Relaxed structures: F-43m InP(110) on Pmc21 ScAlN2(110) [wurtzite (10-10)]

4 cells of InP(110) on 3 of ScAlN2(110), with [1-10] along [1-11]; the film is strained by +2.7% and −0.2% in the plane and −0.9% along its normal. The learned potential PET-MAD placed the film on the substrate, for up to three pairs of terminations. DFT then relaxed up to 6 Å on each side of the interface, with the rest of the substrate held and the rest of the film rigid, and the same atoms of each slab alone.

The interface (42 Al, 44 In, 84 N, 44 P and 42 Sc atoms), relaxed in r2SCAN+rVV10:
256
Lattice="4.9339 6.7844 0 -9.8678 6.7844 0 0 0 56" pbc="T T F"
Sc -2.418 4.677 7.37
Sc 2.516 4.677 7.37
Sc -2.418 11.462 7.37
N -0.53 1.122 7.487
N -5.371 4.73 7.529
N -0.437 4.73 7.529
N -5.464 7.907 7.487
N -0.53 7.907 7.487
N -5.371 11.514 7.529
Al -7.2 8.007 7.852
Al -2.266 8.007 7.852
Al 2.668 8.007 7.852
N -7.933 6.409 8.303
Al -4.899 6.357 8.336
N -2.999 6.409 8.303
Al 0.035 6.357 8.336
N 1.935 6.409 8.303
Al -4.899 13.141 8.336
Sc -0.011 2.88 8.36
Sc -4.944 9.665 8.36
Sc -0.011 9.665 8.36
N -2.77 2.896 8.465
N -7.704 9.681 8.465
N -2.77 9.681 8.465
Sc -7.413 6.293 10.33
Sc -2.479 6.293 10.33
Sc 2.455 6.294 10.33
N -5.261 6.376 10.299
N -0.327 6.376 10.299
N 4.607 6.376 10.299
N -0.497 2.753 10.389
Al -2.368 2.873 10.382
N -5.431 9.538 10.389
N -0.497 9.538 10.389
Al -7.302 9.657 10.382
Al -2.368 9.657 10.382
N -7.898 8.082 11.193
N -2.964 8.082 11.193
N 1.97 8.082 11.193
Al 0.078 1.21 11.263
Sc -4.944 4.517 11.305
N -2.776 4.477 11.35
Sc -0.01 4.517 11.305
N 2.157 4.477 11.35
Al -4.856 7.995 11.263
Al 0.078 7.995 11.263
Sc -4.944 11.301 11.305
N -2.776 11.261 11.35
N -0.308 1.225 13.167
Al -2.375 4.495 13.236
Al 2.559 4.495 13.236
Sc -7.404 7.968 13.19
N -5.242 8.01 13.167
Sc -2.47 7.968 13.19
N -0.308 8.01 13.167
Sc 2.464 7.968 13.19
Al -2.375 11.279 13.236
N -5.431 4.391 13.294
N -0.497 4.391 13.294
N -5.431 11.176 13.294
N -2.964 2.951 14.103
N 1.97 2.951 14.103
N -2.964 9.735 14.103
Al 0.092 2.847 14.161
N -7.709 6.117 14.23
N -2.775 6.117 14.23
N 2.159 6.117 14.23
Sc -4.937 6.158 14.207
Sc -0.003 6.158 14.207
Al -4.842 9.631 14.161
Al 0.092 9.631 14.161
Sc -4.937 12.943 14.207
Sc -2.47 2.81 16.087
N -0.308 2.852 16.063
Al -7.309 6.121 16.132
Al -2.375 6.121 16.132
Al 2.559 6.121 16.132
Sc -7.404 9.594 16.087
N -5.242 9.636 16.063
Sc -2.47 9.594 16.087
N -0.308 9.636 16.063
N -5.431 6.018 16.19
N -0.497 6.018 16.19
N -5.431 12.802 16.19
N -2.964 4.577 16.999
N 1.97 4.577 16.999
N -2.964 11.361 16.999
Sc -0.003 1 17.103
Al -4.842 4.473 17.057
Al 0.092 4.473 17.057
N -7.709 7.743 17.126
N -2.775 7.743 17.126
N 2.159 7.743 17.126
Sc -4.937 7.785 17.103
Sc -0.003 7.785 17.103
Al -4.842 11.258 17.057
Sc -2.47 4.436 18.983
Sc 2.464 4.436 18.983
N -5.242 4.478 18.96
N -0.308 4.478 18.96
Al -7.309 7.748 19.028
Al -2.375 7.748 19.028
Al 2.559 7.748 19.028
Sc -2.47 11.221 18.983
N -5.242 11.262 18.96
N -0.497 0.86 19.087
N -5.431 7.644 19.087
N -0.497 7.644 19.087
N -7.898 6.203 19.896
N -2.964 6.203 19.896
N 1.97 6.203 19.896
N -2.775 2.585 20.023
Sc -0.003 2.627 19.999
Al -4.842 6.1 19.954
Al 0.092 6.1 19.954
N -7.709 9.37 20.023
Sc -4.937 9.411 19.999
N -2.775 9.37 20.023
Sc -0.003 9.411 19.999
Al -4.842 12.884 19.954
N -5.251 6.116 21.849
N -0.315 6.112 21.847
Al -2.38 2.619 21.904
Sc -7.414 6.075 21.89
Sc -2.486 6.076 21.886
Sc 2.471 6.054 21.897
Al -7.3 9.354 21.911
Al -2.382 9.358 21.937
N -5.241 12.89 21.859
N -0.502 2.53 21.968
N -5.414 9.255 21.975
N -0.499 9.288 21.982
N 1.986 7.851 22.738
Al 0.081 0.97 22.804
Al 0.113 7.734 22.809
N -7.905 7.835 22.82
N -2.948 7.816 22.846
N -2.825 4.218 22.917
N 2.151 4.158 22.883
Sc -4.982 4.292 22.889
Sc 0.015 4.292 22.873
Al -4.838 7.718 22.874
Sc -4.925 11.019 22.875
N -2.77 10.997 22.906
N -0.346 1.041 24.675
N -5.33 7.723 24.744
N -0.166 7.751 24.732
Sc 2.437 7.788 24.724
Al 2.566 4.161 24.788
N -0.545 4.295 24.85
Al -2.42 4.356 24.786
Sc -7.505 7.767 24.831
N -5.427 10.831 24.849
Al -2.398 10.942 24.823
N -5.442 4.222 24.889
Sc -2.377 7.67 24.856
N 2.323 5.891 25.446
Al -0.044 2.672 25.587
Al 0.092 9.425 25.643
Sc -5.171 12.722 25.641
N -7.896 5.8 25.679
Al -4.717 9.318 25.676
N -2.881 9.397 25.686
N -2.952 2.793 25.808
N 1.777 2.759 25.806
N -2.968 5.85 25.798
Sc 0.302 5.943 25.801
Sc -5.032 5.993 25.872
P -1.946 2.824 27.25
P -7.266 6.261 27.28
In -2.482 5.306 27.895
In -7.727 8.821 27.866
In -0.898 9.011 28.006
P -5.36 9.56 27.997
P -0.309 6.486 28.231
In -5.64 12.13 28.283
In -1.946 1.722 29.688
In -6.892 5.213 29.727
P -4.325 5.88 29.714
P 0.538 2.579 29.801
In -4.358 8.426 29.977
In 0.567 5.113 30.121
P -2.052 9.495 30.14
P 2.922 6.028 30.269
P -3.112 2.588 31.877
In -3.21 5.134 31.935
P -8.028 6.031 31.922
In -8.115 8.574 31.947
In -0.605 8.544 32.008
P -5.653 9.344 31.991
P -0.784 5.992 32.072
In -5.478 11.896 32.096
In -1.904 1.759 34.045
P 0.538 2.595 34.044
In -6.838 5.151 34.045
In 0.563 5.151 34.045
P -4.396 5.987 34.044
P 3.005 5.987 34.044
In -4.371 8.543 34.045
P -1.929 9.379 34.044
P -3.163 2.595 36.107
In -3.137 5.151 36.108
P -8.096 5.987 36.107
P -0.695 5.987 36.107
In -8.071 8.543 36.108
In -0.67 8.543 36.108
P -5.629 9.379 36.107
In -5.604 11.936 36.108
In -1.904 1.759 38.171
P 0.538 2.595 38.171
In -6.838 5.151 38.171
In 0.563 5.151 38.171
P -4.396 5.987 38.171
P 3.005 5.987 38.171
In -4.371 8.543 38.171
P -1.929 9.379 38.171
P -3.163 2.595 40.234
In -3.137 5.151 40.234
P -8.096 5.987 40.234
P -0.695 5.987 40.234
In -8.071 8.543 40.234
In -0.67 8.543 40.234
P -5.629 9.379 40.234
In -5.604 11.936 40.234
In -1.904 1.759 42.298
P 0.538 2.595 42.297
In -6.838 5.151 42.298
In 0.563 5.151 42.298
P -4.396 5.987 42.297
P 3.005 5.987 42.297
In -4.371 8.543 42.298
P -1.929 9.379 42.297
In -3.12 5.138 44.324
In -8.054 8.531 44.324
In -0.653 8.531 44.324
In -5.587 11.923 44.324
P -3.139 2.577 44.383
P -8.073 5.969 44.383
P -0.673 5.97 44.383
P -5.606 9.362 44.383
P 0.538 2.586 46.404
P -4.396 5.979 46.404
P 3.005 5.979 46.404
P -1.929 9.371 46.404
In -1.893 1.741 46.494
In -6.827 5.133 46.494
In 0.573 5.133 46.494
In -4.36 8.525 46.494
In -2.787 4.918 48.026
In -7.72 8.31 48.026
In -0.32 8.31 48.026
In -5.253 11.702 48.026
P -3.027 2.502 48.679
P -7.961 5.894 48.679
P -0.56 5.894 48.679
P -5.494 9.286 48.679

The strained slab of F-43m InP(110) alone (44 In and 44 P atoms), relaxed in r2SCAN+rVV10:
88
Lattice="4.9339 6.7844 0 -9.8678 6.7844 0 0 0 34.56" pbc="T T F"
P -2.968 2.494 6.757
P -7.902 5.886 6.757
P -0.501 5.886 6.757
P -5.435 9.278 6.757
In -2.73 4.91 7.417
In -7.665 8.302 7.417
In -0.264 8.302 7.417
In -5.197 11.694 7.417
In -1.845 1.748 8.942
In -6.779 5.14 8.942
In 0.622 5.14 8.942
In -4.313 8.532 8.942
P 0.592 2.587 9.042
P -4.342 5.979 9.042
P 3.059 5.979 9.042
P -1.875 9.371 9.043
P -3.084 2.575 11.068
In -3.065 5.137 11.118
P -8.018 5.967 11.068
P -0.617 5.967 11.067
In -7.998 8.529 11.118
In -0.598 8.529 11.118
P -5.551 9.359 11.068
In -5.532 11.921 11.118
In -1.849 1.753 13.154
P 0.592 2.589 13.153
In -6.783 5.146 13.154
In 0.618 5.146 13.154
P -4.342 5.981 13.153
P 3.059 5.981 13.153
In -4.316 8.538 13.154
P -1.875 9.374 13.153
P -3.108 2.589 15.217
In -3.083 5.146 15.217
P -8.042 5.981 15.217
P -0.641 5.982 15.217
In -8.017 8.538 15.217
In -0.616 8.538 15.217
P -5.575 9.374 15.217
In -5.55 11.93 15.217
In -1.849 1.753 17.28
P 0.592 2.589 17.28
In -6.783 5.146 17.28
In 0.618 5.146 17.28
P -4.342 5.981 17.28
P 3.059 5.981 17.28
In -4.316 8.538 17.28
P -1.875 9.374 17.28
P -3.108 2.589 19.343
In -3.083 5.146 19.344
P -8.042 5.981 19.343
P -0.641 5.982 19.343
In -8.017 8.538 19.344
In -0.616 8.538 19.344
P -5.575 9.374 19.343
In -5.55 11.93 19.344
In -1.849 1.753 21.407
P 0.592 2.589 21.407
In -6.783 5.146 21.407
In 0.618 5.146 21.407
P -4.342 5.981 21.407
P 3.059 5.981 21.407
In -4.316 8.538 21.407
P -1.875 9.374 21.407
In -3.065 5.133 23.433
In -7.999 8.525 23.433
In -0.598 8.525 23.433
In -5.532 11.917 23.433
P -3.085 2.572 23.492
P -8.019 5.964 23.492
P -0.618 5.964 23.492
P -5.552 9.356 23.492
P 0.592 2.581 25.514
P -4.342 5.973 25.514
P 3.059 5.973 25.514
P -1.875 9.365 25.514
In -1.839 1.735 25.603
In -6.773 5.127 25.603
In 0.628 5.127 25.603
In -4.306 8.519 25.603
In -2.732 4.912 27.136
In -7.666 8.304 27.136
In -0.265 8.304 27.136
In -5.199 11.696 27.136
P -2.973 2.496 27.788
P -7.906 5.889 27.788
P -0.506 5.889 27.788
P -5.44 9.281 27.788
